Relaxed crystal structures

Ta4MnC5 (R-3m), relaxed in r2SCAN:
{"group": "R-3m", "cell": {"a": 3.131, "c": 37.675}, "sites": [["Ta", "6c", 0, 0, 0.201], ["Ta", "6c", 0, 0, 0.3969], ["Mn", "3a", 0, 0, 0], ["C", "3b", 0, 0, 0.5], ["C", "6c", 0, 0, 0.0977], ["C", "6c", 0, 0, 0.3035]]}

Ti2Cr2GaC3 (P63/mmc), relaxed in PBEsol:
{"group": "P6_3/mmc", "cell": {"a": 2.936, "c": 22.283}, "sites": [["Ti", "4f", "1/3", "2/3", 0.0558], ["Cr", "4e", 0, 0, 0.1595], ["Ga", "2c", "1/3", "2/3", 0.25], ["C", "2a", 0, 0, 0], ["C", "4f", "2/3", "1/3", 0.1153]]}

Ta12CrAl5C6 (P-62m), relaxed in PBEsol:
{"group": "P-62m", "cell": {"a": 5.31, "c": 13.811}, "sites": [["Cr", "1a", 0, 0, 0], ["Al", "2c", "1/3", "2/3", 0], ["Al", "3g", 0.3295, 0, 0.5], ["Ta", "6i", 0.3288, 0, 0.1591], ["Ta", "2e", 0, 0, 0.3377], ["Ta", "4h", "1/3", "2/3", 0.3396], ["C", "6i", 0.6635, 0, 0.2486]]}

Hf12CrSn5C6 (P-62m), relaxed in r2SCAN:
{"group": "P-62m", "cell": {"a": 5.734, "c": 14.562}, "sites": [["Cr", "1a", 0, 0, 0], ["Sn", "2c", "1/3", "2/3", 0], ["Sn", "3g", 0.3334, 0, 0.5], ["Hf", "6i", 0.3286, 0, 0.1665], ["Hf", "2e", 0, 0, 0.3358], ["Hf", "4h", "1/3", "2/3", 0.3352], ["C", "6i", 0.6647, 0, 0.2512]]}

Ta12CrAl5C6 (P-62m), relaxed in r2SCAN:
{"group": "P-62m", "cell": {"a": 5.326, "c": 14.01}, "sites": [["Cr", "1a", 0, 0, 0], ["Al", "2c", "1/3", "2/3", 0], ["Al", "3g", 0.3303, 0, 0.5], ["Ta", "6i", 0.3337, 0, 0.1619], ["Ta", "2e", 0, 0, 0.3395], ["Ta", "4h", "1/3", "2/3", 0.3413], ["C", "6i", 0.6653, 0, 0.2507]]}

Nb12CrAl5C6 (P-62m), relaxed in r2SCAN:
{"group": "P-62m", "cell": {"a": 5.379, "c": 14.018}, "sites": [["Cr", "1a", 0, 0, 0], ["Al", "2c", "1/3", "2/3", 0], ["Al", "3g", 0.3302, 0, 0.5], ["Nb", "6i", 0.334, 0, 0.1628], ["Nb", "2e", 0, 0, 0.3387], ["Nb", "4h", "1/3", "2/3", 0.3405], ["C", "6i", 0.6652, 0, 0.2506]]}

Nb16CrAl7C8 (P-6m2), relaxed in PBEsol:
{"group": "P-6m2", "cell": {"a": 6.181, "c": 13.861}, "sites": [["Cr", "1a", 0, 0, 0], ["Al", "3j", 0.5005, 0.4995, 0], ["Al", "3k", 0.1661, 0.8339, 0.5], ["Al", "1f", "2/3", "1/3", 0.5], ["Nb", "6n", 0.1667, 0.8333, 0.1616], ["Nb", "2i", "2/3", "1/3", 0.1618], ["Nb", "2g", 0, 0, 0.3381], ["Nb", "6n", 0.5001, 0.4999, 0.3391], ["C", "6n", 0.8328, 0.1672, 0.2498], ["C", "2h", "1/3", "2/3", 0.2498]]}

Ta12CrGa5C6 (P-62m), relaxed in PBEsol:
{"group": "P-62m", "cell": {"a": 5.341, "c": 13.506}, "sites": [["Cr", "1a", 0, 0, 0], ["Ga", "2c", "1/3", "2/3", 0], ["Ga", "3g", 0.3283, 0, 0.5], ["Ta", "6i", 0.3279, 0, 0.1583], ["Ta", "2e", 0, 0, 0.3389], ["Ta", "4h", "1/3", "2/3", 0.3409], ["C", "6i", 0.663, 0, 0.2489]]}

Nb12CrGa5C6 (P-62m), relaxed in r2SCAN:
{"group": "P-62m", "cell": {"a": 5.425, "c": 13.679}, "sites": [["Cr", "1a", 0, 0, 0], ["Ga", "2c", "1/3", "2/3", 0], ["Ga", "3g", 0.3291, 0, 0.5], ["Nb", "6i", 0.3339, 0, 0.1628], ["Nb", "2e", 0, 0, 0.3396], ["Nb", "4h", "1/3", "2/3", 0.3419], ["C", "6i", 0.6653, 0, 0.2513]]}

Nb12CrGa5C6 (Cm), relaxed in r2SCAN:
{"group": "Cm", "cell": {"a": 5.395, "b": 9.308, "c": 13.723, "beta": 90.13}, "sites": [["Nb", "2a", 0, 0, 0], ["Nb", "2a", 0.001, 0, 0.6804], ["Nb", "2a", 0.0121, 0, 0.342], ["Nb", "2a", 0.3338, 0, 0.1785], ["Nb", "4b", 0.0009, 0.3333, 0.9985], ["Nb", "4b", 0.3333, 0.3337, 0.503], ["Nb", "4b", 0.3358, 0.3337, 0.1804], ["Nb", "4b", 0.4975, 0.1649, 0.681], ["Cr", "2a", 0.327, 0, 0.5088], ["Ga", "2a", 0.3291, 0, 0.8402], ["Ga", "4b", 0.0019, 0.3424, 0.3436], ["Ga", "4b", 0.3343, 0.3348, 0.8396], ["C", "2a", 0.6621, 0, 0.589], ["C", "2a", 0.6678, 0, 0.0897], ["C", "4b", 0.1669, 0.166, 0.5893], ["C", "4b", 0.1679, 0.1675, 0.0894]]}

Nb12CrGa5C6 (P-62m), relaxed in r2SCAN:
{"group": "P-62m", "cell": {"a": 5.393, "c": 13.857}, "sites": [["Cr", "1a", 0, 0, 0], ["Ga", "2c", "1/3", "2/3", 0], ["Ga", "3g", 0.6665, 0, 0.5], ["Nb", "6i", 0.6649, 0, 0.1646], ["Nb", "6i", 0.3333, 0, 0.3426], ["C", "2e", 0, 0, 0.2527], ["C", "4h", "1/3", "2/3", 0.2535]]}

Nb12CrGa5C6 (Amm2), relaxed in r2SCAN:
{"group": "Amm2", "cell": {"a": 13.671, "b": 3.13, "c": 16.277}, "sites": [["Nb", "4c", 0.1585, 0, 0], ["Nb", "4c", 0.163, 0, 0.3312], ["Nb", "4c", 0.1658, 0, 0.6667], ["Nb", "4c", 0.3404, 0, 0.5534], ["Nb", "4c", 0.3398, 0, 0.8889], ["Nb", "4c", 0.3429, 0, 0.2216], ["Cr", "2a", 0, 0, 0.217], ["Ga", "2a", 0, 0, 0.5667], ["Ga", "2a", 0, 0, 0.8762], ["Ga", "2b", 0.5, 0, 0.3348], ["Ga", "2b", 0.5, 0, 0.6642], ["Ga", "2b", 0.5, 0, 0.9984], ["C", "4c", 0.2479, 0, 0.4439], ["C", "4c", 0.2521, 0, 0.1094], ["C", "4c", 0.253, 0, 0.7774]]}
